Relaxed structures: Fm-3m Pd(100) on Fm-3m NbC(100)

5 cells of Pd(100) on 4 of NbC(100), with [031] along [011]; the film is strained by +2.7% and +2.7% in the plane and −4.3% along its normal. The learned potential PET-MAD placed the film on the substrate, for up to three pairs of terminations. DFT then relaxed up to 6 Å on each side of the interface, with the rest of the substrate held and the rest of the film rigid, and the same atoms of each slab alone.

The interface (C24Nb24Pd30), relaxed in r2SCAN+rVV10:
78
Lattice="6.3287 0 0 0 6.3287 0 0 0 35.84" pbc="T T F"
C 0.004 0 6.572
C 3.168 0 6.572
C 0.004 3.164 6.572
C 3.168 3.164 6.572
Nb 1.586 1.584 6.789
Nb 4.75 1.584 6.789
Nb 1.586 4.749 6.789
Nb 4.75 4.749 6.789
Nb 0.002 0 8.909
Nb 3.166 0 8.909
C 1.584 1.581 8.854
C 4.748 1.581 8.854
Nb 0.002 3.164 8.909
Nb 3.166 3.164 8.909
C 1.584 4.746 8.854
C 4.748 4.746 8.854
C 0 0 11.107
C 3.164 0 11.107
Nb 1.582 1.582 11.107
Nb 4.747 1.582 11.107
C 0 3.164 11.107
C 3.164 3.164 11.107
Nb 1.582 4.747 11.107
Nb 4.747 4.747 11.107
C 1.579 1.581 13.338
C 4.745 1.582 13.338
C 1.587 4.744 13.338
C 4.746 4.752 13.338
Nb 0 0 13.364
Nb 3.165 0 13.354
Nb 3.164 3.164 13.364
Nb 6.328 3.164 13.368
Nb 1.592 1.595 15.547
Nb 4.759 1.571 15.547
Nb 4.736 4.734 15.547
Nb 1.569 4.756 15.547
C 0 0 15.597
C 3.164 0 15.61
C 3.164 3.164 15.597
C 6.328 3.164 15.602
Nb -0.001 0 17.704
Nb 3.163 3.164 17.704
Nb 6.328 3.164 17.74
Nb 3.164 0 17.751
C 1.575 1.573 17.891
C 4.736 1.589 17.892
C 1.591 4.74 17.892
C 4.753 4.756 17.892
Pd 1.377 0.879 19.879
Pd 4.043 1.788 19.879
Pd 2.286 4.54 19.88
Pd 4.952 5.45 19.88
Pd 0.001 3.164 20.297
Pd 3.165 0 21.881
Pd 5.699 1.167 21.936
Pd 1.998 2.534 21.936
Pd 4.332 3.794 21.936
Pd 0.63 5.162 21.936
Pd 0 3.164 23.743
Pd 1.28 0.651 23.803
Pd 3.816 1.885 23.803
Pd 2.514 4.444 23.803
Pd 5.05 5.678 23.803
Pd 3.165 0 25.634
Pd 5.696 1.266 25.634
Pd 1.899 2.532 25.634
Pd 4.431 3.797 25.634
Pd 0.633 5.063 25.634
Pd 1.266 0.634 27.479
Pd 3.798 1.899 27.479
Pd 0.001 3.165 27.479
Pd 2.532 4.431 27.479
Pd 5.064 5.697 27.479
Pd 3.164 0.001 29.315
Pd 5.696 1.267 29.315
Pd 1.899 2.533 29.315
Pd 4.43 3.799 29.315
Pd 0.633 5.064 29.315

The strained slab of Fm-3m Pd(100) alone (Pd30), relaxed in r2SCAN+rVV10:
30
Lattice="6.3287 0 0 0 6.3287 0 0 0 22.4" pbc="T T F"
Pd 1.268 0.635 6.596
Pd 3.802 1.897 6.596
Pd 0.002 3.162 6.595
Pd 2.53 4.429 6.596
Pd 5.065 5.692 6.596
Pd 5.698 1.262 8.433
Pd 1.902 2.53 8.433
Pd 4.431 3.794 8.432
Pd 0.634 5.062 8.432
Pd 3.166 6.326 8.433
Pd 1.267 0.631 10.278
Pd 3.801 1.894 10.278
Pd 0.001 3.161 10.276
Pd 2.531 4.427 10.278
Pd 5.064 5.69 10.278
Pd 5.698 1.261 12.125
Pd 1.9 2.526 12.125
Pd 4.432 3.792 12.125
Pd 0.635 5.058 12.125
Pd 3.166 6.324 12.125
Pd 1.268 0.628 13.97
Pd 3.799 1.894 13.97
Pd 0.002 3.16 13.97
Pd 2.533 4.426 13.97
Pd 5.065 5.691 13.97
Pd 5.697 1.262 15.805
Pd 1.9 2.527 15.805
Pd 4.431 3.793 15.805
Pd 0.634 5.059 15.805
Pd 3.166 6.325 15.805
